Relaxed structures from a DFT study of Ru on Mo's site at the 1/2⟨111⟩ edge dislocation in Mo (Im-3m)

They can include metastable forms and reference structures, such as a clean host or a free molecule. Learned potentials proposed many of the starting structures, and made any amorphous part.

The defect in the dipole's cell (Mo608Ru), relaxed in PBEsol with the first 429 atoms held:
609
Lattice="39.4671 0 0 0.48 30.9928 -2.5555 0 0 7.6665" pbc="T T T"
Mo 0.737 15.525 -1.279
Mo 3.352 15.666 -1.283
Mo 16.553 15.688 -1.271
Mo 5.978 15.79 -1.285
Mo 13.926 15.808 -1.269
Mo 8.623 15.868 -1.281
Mo 11.278 15.875 -1.274
Mo 0.596 20.058 -1.292
Mo 3.249 20.169 -1.292
Mo 16.651 20.191 -1.264
Mo 5.921 20.255 -1.288
Mo 8.605 20.305 -1.281
Mo 11.294 20.31 -1.274
Mo 13.979 20.27 -1.267
Mo 39.84 24.508 -1.276
Mo 3.116 24.606 -1.279
Mo 16.776 24.633 -1.279
Mo 5.853 24.684 -1.278
Mo 8.585 24.732 -1.278
Mo 11.314 24.739 -1.277
Mo 14.043 24.704 -1.277
Mo 36.798 28.696 -1.271
Mo 39.632 28.833 -1.274
Mo 19.711 28.874 -1.284
Mo 2.982 28.958 -1.275
Mo 16.897 29.002 -1.282
Mo 5.782 29.067 -1.276
Mo 8.563 29.141 -1.276
Mo 14.105 29.103 -1.283
Mo 11.332 29.156 -1.281
Mo 7.921 9.15 -0.061
Mo 0.536 0.027 -0.001
Mo 17.433 0.123 -0.001
Mo 3.369 0.162 -0.002
Mo 6.193 0.287 -0.003
Mo 14.602 0.259 -0.001
Mo 8.998 0.365 -0.001
Mo 11.792 0.355 -0.001
Mo 26 4.092 0.002
Mo 28.751 4.053 -0.001
Mo 31.499 4.063 -0.003
Mo 34.255 4.121 -0.004
Mo 23.237 4.174 0.003
Mo 37.024 4.211 -0.005
Mo 0.342 4.321 -0.009
Mo 20.457 4.281 0.006
Mo 3.151 4.448 -0.015
Mo 17.654 4.41 0.012
Mo 6.005 4.602 -0.018
Mo 14.806 4.567 0.015
Mo 11.882 4.737 0
Mo 8.942 4.756 -0.001
Mo 26.061 8.509 -0.007
Mo 28.769 8.474 -0.003
Mo 31.477 8.481 0.001
Mo 34.185 8.527 0.005
Mo 23.36 8.578 -0.009
Mo 36.887 8.604 0.007
Mo 20.668 8.673 -0.008
Mo 39.581 8.703 0.005
Mo 2.783 8.817 0
Mo 17.996 8.785 -0.003
Mo 15.368 8.926 0.015
Mo 5.402 8.957 -0.021
Mo 10.372 9.237 0.008
Mo 36.768 13.08 0.011
Mo 20.845 13.179 -0.012
Mo 39.395 13.207 0.009
Mo 2.541 13.349 0.006
Mo 18.233 13.32 -0.008
Mo 5.145 13.5 0.004
Mo 15.631 13.474 -0.004
Mo 7.76 13.626 0.002
Mo 13.021 13.609 -0.001
Mo 10.391 13.67 0
Mo 39.271 17.75 -0.011
Mo 2.426 17.883 -0.013
Mo 5.066 17.995 -0.012
Mo 15.719 17.981 0.014
Mo 7.724 18.072 -0.007
Mo 10.396 18.096 0.002
Mo 13.065 18.064 0.01
Mo 39.064 22.264 -0.007
Mo 2.286 22.367 -0.008
Mo 15.813 22.448 0.007
Mo 4.986 22.452 -0.007
Mo 7.693 22.509 -0.004
Mo 10.401 22.529 0.001
Mo 13.109 22.507 0.004
Mo 38.8 26.642 0.008
Mo 2.124 26.756 0.004
Mo 4.898 26.854 0.002
Mo 7.657 26.924 0.001
Mo 10.407 26.95 0
Mo 13.156 26.926 -0.003
Mo 15.914 26.857 -0.004
Mo 35.763 30.797 -0.001
Mo 21.696 30.924 -0.001
Mo 38.594 30.931 -0.001
Mo 12.836 9.119 0.058
Mo 4.847 6.682 1.25
Mo 7.726 6.818 1.226
Mo 30.587 1.847 1.276
Mo 25.041 1.926 1.281
Mo 27.819 1.855 1.279
Mo 33.362 1.905 1.274
Mo 22.242 2.038 1.281
Mo 36.157 2.006 1.274
Mo 38.969 2.127 1.272
Mo 19.421 2.17 1.283
Mo 2.33 2.26 1.269
Mo 16.58 2.319 1.285
Mo 5.179 2.408 1.269
Mo 8.033 2.543 1.271
Mo 13.721 2.477 1.281
Mo 10.875 2.571 1.279
Mo 25.12 6.316 1.276
Mo 27.85 6.268 1.276
Mo 30.578 6.262 1.276
Mo 33.309 6.298 1.277
Mo 22.385 6.396 1.278
Mo 36.044 6.367 1.277
Mo 19.643 6.496 1.283
Mo 38.785 6.46 1.275
Mo 2.066 6.567 1.267
Mo 16.886 6.612 1.296
Mo 14.068 6.742 1.31
Mo 11.056 6.852 1.3
Mo 27.882 10.699 1.27
Mo 30.571 10.69 1.277
Mo 33.258 10.725 1.284
Mo 22.534 10.842 1.262
Mo 25.2 10.752 1.264
Mo 35.934 10.801 1.29
Mo 38.594 10.906 1.29
Mo 1.764 11.03 1.288
Mo 19.887 10.957 1.265
Mo 17.268 11.093 1.27
Mo 4.369 11.178 1.281
Mo 14.681 11.264 1.281
Mo 6.945 11.353 1.271
Mo 12.107 11.42 1.286
Mo 9.524 11.462 1.274
Mo 38.463 15.43 1.279
Mo 1.608 15.573 1.275
Mo 17.425 15.642 1.284
Mo 4.225 15.71 1.271
Mo 6.857 15.822 1.271
Mo 14.804 15.772 1.287
Mo 9.509 15.879 1.276
Mo 12.163 15.86 1.284
Mo 1.477 20.097 1.264
Mo 4.138 20.201 1.263
Mo 14.872 20.248 1.29
Mo 6.814 20.276 1.27
Mo 9.502 20.311 1.276
Mo 12.19 20.302 1.284
Mo 1.288 24.542 1.279
Mo 4.029 24.635 1.277
Mo 6.765 24.704 1.276
Mo 9.495 24.739 1.278
Mo 12.223 24.732 1.278
Mo 14.953 24.684 1.278
Mo 37.745 28.743 1.284
Mo 1.106 28.876 1.282
Mo 3.917 28.997 1.28
Mo 17.833 28.961 1.272
Mo 6.712 29.097 1.28
Mo 12.255 29.145 1.275
Mo 15.033 29.074 1.272
Mo 9.486 29.154 1.278
Mo 37.95 4.246 2.55
Mo 1.275 4.361 2.545
Mo 4.096 4.495 2.539
Mo 6.971 4.659 2.537
Mo 26.964 8.493 2.55
Mo 21.564 8.639 2.547
Mo 24.26 8.552 2.547
Mo 6.254 9.014 2.521
Mo 8.748 9.203 2.507
Mo 19.102 13.271 2.546
Mo 0.676 17.796 2.544
Mo 3.303 17.923 2.542
Mo 5.95 18.025 2.544
Mo 0.491 22.3 2.548
Mo 3.185 22.398 2.547
Mo 5.887 22.475 2.549
Mo 1.48 0.072 2.554
Mo 18.378 0.075 2.554
Mo 4.312 0.206 2.554
Mo 15.544 0.216 2.554
Mo 7.13 0.321 2.553
Mo 12.727 0.331 2.556
Mo 9.93 0.373 2.554
Mo 24.16 4.143 2.558
Mo 26.917 4.074 2.557
Mo 29.666 4.051 2.554
Mo 32.417 4.078 2.552
Mo 35.176 4.148 2.552
Mo 21.386 4.243 2.561
Mo 18.592 4.365 2.566
Mo 15.761 4.51 2.57
Mo 12.871 4.684 2.567
Mo 9.923 4.78 2.555
Mo 29.671 8.472 2.554
Mo 32.38 8.492 2.558
Mo 35.087 8.55 2.561
Mo 37.787 8.635 2.562
Mo 1.008 8.739 2.56
Mo 18.882 8.746 2.551
Mo 3.665 8.86 2.552
Mo 16.235 8.876 2.562
Mo 13.665 9.045 2.599
Mo 11.18 9.222 2.593
Mo 35.006 13.008 2.566
Mo 37.646 13.12 2.566
Mo 0.801 13.253 2.564
Mo 3.409 13.399 2.561
Mo 16.498 13.422 2.551
Mo 6.015 13.547 2.559
Mo 13.892 13.569 2.553
Mo 8.635 13.652 2.557
Mo 11.269 13.661 2.556
Mo 16.6 17.945 2.569
Mo 13.952 18.041 2.567
Mo 8.614 18.086 2.55
Mo 11.287 18.092 2.56
Mo 16.712 22.421 2.562
Mo 8.596 22.52 2.553
Mo 11.304 22.526 2.557
Mo 14.012 22.491 2.56
Mo 39.732 26.682 2.562
Mo 3.05 26.791 2.558
Mo 16.837 26.826 2.55
Mo 5.819 26.882 2.557
Mo 8.574 26.938 2.556
Mo 11.323 26.948 2.554
Mo 14.074 26.907 2.552
Mo 36.706 30.841 2.555
Mo 39.539 30.976 2.555
Mo 28.742 1.844 3.833
Mo 25.969 1.896 3.836
Mo 31.511 1.86 3.83
Mo 34.292 1.935 3.829
Mo 23.177 1.997 3.836
Mo 37.092 2.045 3.829
Mo 20.364 2.124 3.837
Mo 0.443 2.17 3.827
Mo 3.277 2.308 3.824
Mo 17.53 2.267 3.84
Mo 14.674 2.425 3.839
Mo 6.132 2.458 3.825
Mo 8.98 2.568 3.826
Mo 11.822 2.555 3.837
Mo 26.031 6.296 3.831
Mo 28.759 6.262 3.831
Mo 31.488 6.269 3.831
Mo 34.22 6.318 3.832
Mo 23.297 6.366 3.832
Mo 36.957 6.397 3.832
Mo 0.233 6.494 3.828
Mo 20.558 6.461 3.835
Mo 2.987 6.605 3.816
Mo 17.809 6.572 3.845
Mo 5.788 6.724 3.801
Mo 8.73 6.847 3.791
Mo 26.093 10.73 3.821
Mo 28.778 10.691 3.827
Mo 31.467 10.697 3.834
Mo 34.152 10.747 3.842
Mo 23.421 10.809 3.817
Mo 36.823 10.834 3.845
Mo 20.767 10.916 3.819
Mo 39.476 10.945 3.845
Mo 18.138 11.045 3.824
Mo 2.636 11.076 3.842
Mo 5.231 11.236 3.833
Mo 15.54 11.203 3.832
Mo 7.805 11.399 3.826
Mo 12.967 11.376 3.841
Mo 10.387 11.468 3.835
Mo 36.719 15.337 3.837
Mo 39.334 15.478 3.833
Mo 2.48 15.62 3.828
Mo 18.296 15.595 3.837
Mo 15.679 15.732 3.841
Mo 5.101 15.752 3.825
Mo 7.739 15.848 3.828
Mo 13.045 15.837 3.841
Mo 10.394 15.881 3.835
Mo 39.184 20.016 3.82
Mo 2.362 20.134 3.819
Mo 5.028 20.23 3.821
Mo 15.762 20.221 3.846
Mo 7.709 20.293 3.827
Mo 10.398 20.313 3.834
Mo 13.085 20.288 3.841
Mo 38.925 24.473 3.838
Mo 2.202 24.575 3.833
Mo 4.942 24.661 3.832
Mo 7.675 24.72 3.832
Mo 10.405 24.741 3.833
Mo 13.133 24.72 3.833
Mo 15.864 24.66 3.832
Mo 38.689 28.789 3.839
Mo 2.045 28.918 3.836
Mo 18.771 28.919 3.827
Mo 4.851 29.034 3.835
Mo 15.964 29.04 3.828
Mo 7.638 29.122 3.835
Mo 13.179 29.128 3.829
Mo 10.409 29.159 3.832
Mo 15.018 6.695 3.86
Mo 12.106 6.833 3.881
Mo 19.324 0.027 5.11
Mo 2.425 0.117 5.11
Mo 5.254 0.248 5.109
Mo 16.488 0.17 5.109
Mo 8.065 0.348 5.109
Mo 13.663 0.298 5.111
Mo 10.86 0.369 5.109
Mo 25.081 4.116 5.113
Mo 27.834 4.061 5.111
Mo 30.582 4.054 5.108
Mo 33.335 4.097 5.107
Mo 22.313 4.207 5.115
Mo 36.099 4.179 5.106
Mo 19.526 4.322 5.119
Mo 38.878 4.283 5.103
Mo 2.211 4.403 5.099
Mo 5.047 4.546 5.093
Mo 16.71 4.458 5.126
Mo 13.843 4.626 5.127
Mo 7.948 4.712 5.099
Mo 10.895 4.772 5.108
Mo 25.16 8.528 5.103
Mo 27.866 8.482 5.106
Mo 30.574 8.474 5.11
Mo 33.283 8.508 5.114
Mo 22.462 8.607 5.102
Mo 35.988 8.576 5.117
Mo 19.774 8.708 5.104
Mo 38.685 8.668 5.117
Mo 1.898 8.776 5.114
Mo 17.114 8.829 5.112
Mo 4.54 8.907 5.101
Mo 14.512 8.981 5.139
Mo 7.095 9.082 5.061
Mo 9.574 9.234 5.087
Mo 35.888 13.042 5.121
Mo 19.972 13.224 5.099
Mo 38.521 13.163 5.121
Mo 1.672 13.3 5.119
Mo 4.277 13.45 5.115
Mo 17.365 13.37 5.104
Mo 14.762 13.523 5.107
Mo 6.886 13.59 5.114
Mo 12.146 13.64 5.111
Mo 9.513 13.667 5.112
Mo 38.4 17.703 5.101
Mo 1.55 17.84 5.099
Mo 17.478 17.906 5.124
Mo 4.184 17.96 5.098
Mo 14.837 18.013 5.123
Mo 6.836 18.051 5.101
Mo 9.504 18.094 5.109
Mo 12.177 18.081 5.118
Mo 1.388 22.334 5.103
Mo 4.085 22.426 5.103
Mo 6.79 22.494 5.105
Mo 9.499 22.527 5.11
Mo 12.207 22.519 5.113
Mo 14.913 22.471 5.117
Mo 37.864 26.6 5.121
Mo 1.196 26.72 5.116
Mo 3.974 26.824 5.113
Mo 17.761 26.792 5.105
Mo 6.739 26.905 5.112
Mo 9.491 26.947 5.111
Mo 12.239 26.94 5.108
Mo 14.993 26.884 5.107
Mo 34.821 30.755 5.111
Mo 37.65 30.886 5.111
Mo 20.75 30.972 5.11
Mo 12.011 9.179 5.168
Mo 6.746 6.771 6.35
Mo 29.665 1.842 6.388
Mo 26.895 1.872 6.391
Mo 32.435 1.88 6.385
Mo 24.11 1.959 6.391
Mo 35.223 1.969 6.385
Mo 21.304 2.08 6.392
Mo 38.03 2.085 6.383
Mo 1.385 2.214 6.382
Mo 18.477 2.218 6.394
Mo 4.227 2.357 6.38
Mo 15.628 2.372 6.396
Mo 7.084 2.505 6.384
Mo 12.77 2.521 6.391
Mo 9.927 2.575 6.386
Mo 24.209 6.34 6.387
Mo 26.94 6.28 6.386
Mo 29.668 6.26 6.387
Mo 32.398 6.281 6.387
Mo 35.132 6.341 6.387
Mo 21.472 6.427 6.389
Mo 37.871 6.428 6.387
Mo 1.149 6.53 6.381
Mo 18.727 6.533 6.397
Mo 3.913 6.644 6.367
Mo 15.956 6.653 6.412
Mo 13.098 6.794 6.433
Mo 9.837 6.851 6.375
Mo 26.987 10.712 6.378
Mo 29.674 10.688 6.385
Mo 32.363 10.709 6.392
Mo 24.31 10.779 6.374
Mo 35.044 10.772 6.399
Mo 21.649 10.878 6.373
Mo 37.71 10.868 6.401
Mo 0.888 10.987 6.401
Mo 19.011 11 6.377
Mo 3.505 11.125 6.396
Mo 16.403 11.146 6.383
Mo 6.089 11.297 6.385
Mo 13.826 11.325 6.396
Mo 8.665 11.438 6.381
Mo 11.248 11.452 6.396
Mo 37.592 15.383 6.391
Mo 19.163 15.545 -1.277
Mo 27.088 19.616 -1.288
Mo 29.661 19.55 -1.287
Mo 32.239 19.632 -1.271
Mo 24.513 19.776 -1.292
Mo 34.82 19.786 -1.28
Mo 21.922 19.948 -1.275
Mo 37.427 19.93 -1.289
Mo 19.3 20.083 -1.268
Mo 28.124 24.128 -1.293
Mo 25.083 24.28 -1.32
Mo 22.274 24.426 -1.297
Mo 37.091 24.395 -1.265
Mo 19.518 24.541 -1.285
Mo 28.264 28.433 -1.278
Mo 31.104 28.441 -1.27
Mo 25.421 28.55 -1.284
Mo 33.955 28.558 -1.269
Mo 22.56 28.722 -1.285
Mo 31.397 24.167 -1.215
Mo 34.303 24.283 -1.247
Mo 26.365 21.915 -0.105
Mo 28.787 12.91 -0.007
Mo 31.46 12.919 0.003
Mo 26.12 12.956 -0.015
Mo 34.121 12.981 0.009
Mo 23.472 13.053 -0.017
Mo 28.796 17.345 -0.009
Mo 26.167 17.408 -0.001
Mo 31.427 17.366 -0.007
Mo 34.046 17.472 -0.006
Mo 23.564 17.566 -0.002
Mo 36.655 17.612 -0.008
Mo 20.963 17.722 0.005
Mo 18.35 17.862 0.011
Mo 28.831 21.79 -0.003
Mo 33.786 22.006 0.03
Mo 23.82 22.111 -0.023
Mo 36.395 22.145 0.002
Mo 21.183 22.254 -0.001
Mo 18.508 22.362 0.005
Mo 30.192 26.236 0.008
Mo 27.256 26.271 -0.004
Mo 33.132 26.366 0.02
Mo 24.343 26.465 -0.016
Mo 35.99 26.512 0.016
Mo 21.495 26.631 -0.014
Mo 18.691 26.757 -0.008
Mo 30.144 30.629 0.001
Mo 27.351 30.66 0.001
Mo 32.946 30.688 0.003
Mo 24.539 30.772 -0.001
Mo 31.271 21.826 0.072
Mo 26.055 24.221 1.235
Mo 27.91 15.133 1.269
Mo 30.563 15.129 1.275
Mo 25.266 15.221 1.264
Mo 33.213 15.189 1.282
Mo 35.843 15.3 1.282
Mo 22.643 15.351 1.269
Mo 20.033 15.496 1.275
Mo 27.942 19.564 1.263
Mo 30.519 19.564 1.284
Mo 25.37 19.711 1.259
Mo 33.1 19.672 1.286
Mo 35.685 19.836 1.272
Mo 22.791 19.896 1.276
Mo 20.178 20.04 1.286
Mo 38.302 19.974 1.265
Mo 17.537 20.158 1.29
Mo 29.251 24.146 1.301
Mo 32.397 24.204 1.324
Mo 35.242 24.321 1.305
Mo 23.206 24.383 1.251
Mo 38.009 24.434 1.286
Mo 20.434 24.505 1.267
Mo 17.69 24.606 1.275
Mo 29.21 28.421 1.283
Mo 26.372 28.499 1.274
Mo 32.054 28.474 1.284
Mo 34.907 28.605 1.287
Mo 23.516 28.663 1.272
Mo 20.661 28.825 1.27
Mo 27.008 12.936 2.542
Mo 24.352 13.015 2.539
Mo 21.717 13.133 2.54
Mo 29.68 17.326 2.546
Mo 27.045 17.382 2.55
Mo 37.525 17.658 2.547
Mo 27.179 21.837 2.453
Mo 24.685 22.057 2.521
Mo 22.067 22.211 2.549
Mo 25.317 26.39 2.545
Mo 22.438 26.582 2.539
Mo 19.623 26.718 2.546
Mo 29.679 12.905 2.552
Mo 32.349 12.934 2.561
Mo 32.303 17.394 2.551
Mo 24.435 17.517 2.558
Mo 34.918 17.515 2.551
Mo 21.831 17.671 2.557
Mo 19.223 17.818 2.565
Mo 29.617 21.758 2.619
Mo 32.094 21.888 2.621
Mo 34.644 22.055 2.574
Mo 37.279 22.185 2.555
Mo 19.403 22.329 2.559
Mo 28.237 26.228 2.563
Mo 31.187 26.27 2.567
Mo 34.093 26.419 2.576
Mo 36.932 26.558 2.569
Mo 28.283 30.638 2.557
Mo 31.076 30.639 2.558
Mo 25.48 30.729 2.555
Mo 33.885 30.722 2.557
Mo 22.65 30.868 2.555
Mo 28.794 15.126 3.826
Mo 31.449 15.141 3.835
Mo 26.144 15.186 3.821
Mo 34.092 15.222 3.838
Mo 23.515 15.304 3.821
Mo 20.903 15.447 3.828
Mo 28.804 19.529 3.815
Mo 31.38 19.589 3.849
Mo 26.234 19.667 3.825
Mo 33.958 19.731 3.835
Mo 23.655 19.84 3.828
Mo 36.555 19.884 3.825
Mo 21.053 19.995 3.838
Mo 18.42 20.122 3.845
Mo 27.058 24.124 3.807
Mo 24.136 24.342 3.8
Mo 21.353 24.467 3.818
Mo 18.603 24.574 3.828
Mo 30.157 28.423 3.841
Mo 27.321 28.457 3.832
Mo 33.005 28.513 3.84
Mo 24.47 28.605 3.828
Mo 35.857 28.653 3.842
Mo 21.61 28.775 3.826
Mo 30.415 24.156 3.866
Mo 33.363 24.248 3.871
Mo 36.169 24.358 3.853
Mo 27.897 12.919 5.102
Mo 30.57 12.91 5.111
Mo 25.235 12.984 5.095
Mo 33.236 12.955 5.118
Mo 22.592 13.09 5.095
Mo 30.553 17.343 5.106
Mo 27.92 17.357 5.106
Mo 33.176 17.429 5.105
Mo 25.303 17.467 5.109
Mo 22.698 17.618 5.111
Mo 35.787 17.564 5.105
Mo 20.095 17.771 5.118
Ru 27.987 21.747 5.057
Mo 25.515 22.008 5.051
Mo 35.51 22.102 5.119
Mo 22.943 22.164 5.098
Mo 38.169 22.224 5.107
Mo 20.297 22.293 5.113
Mo 17.61 22.394 5.116
Mo 29.215 26.207 5.116
Mo 26.284 26.32 5.101
Mo 32.166 26.317 5.134
Mo 23.389 26.526 5.095
Mo 35.044 26.467 5.129
Mo 20.557 26.676 5.099
Mo 29.214 30.629 5.113
Mo 26.417 30.69 5.111
Mo 32.01 30.658 5.113
Mo 23.596 30.819 5.111
Mo 30.419 21.814 5.169
Mo 32.92 21.955 5.157
Mo 29.679 15.122 6.385
Mo 27.027 15.159 6.377
Mo 32.332 15.163 6.392
Mo 24.387 15.257 6.375
Mo 34.968 15.259 6.393
Mo 21.772 15.399 6.381
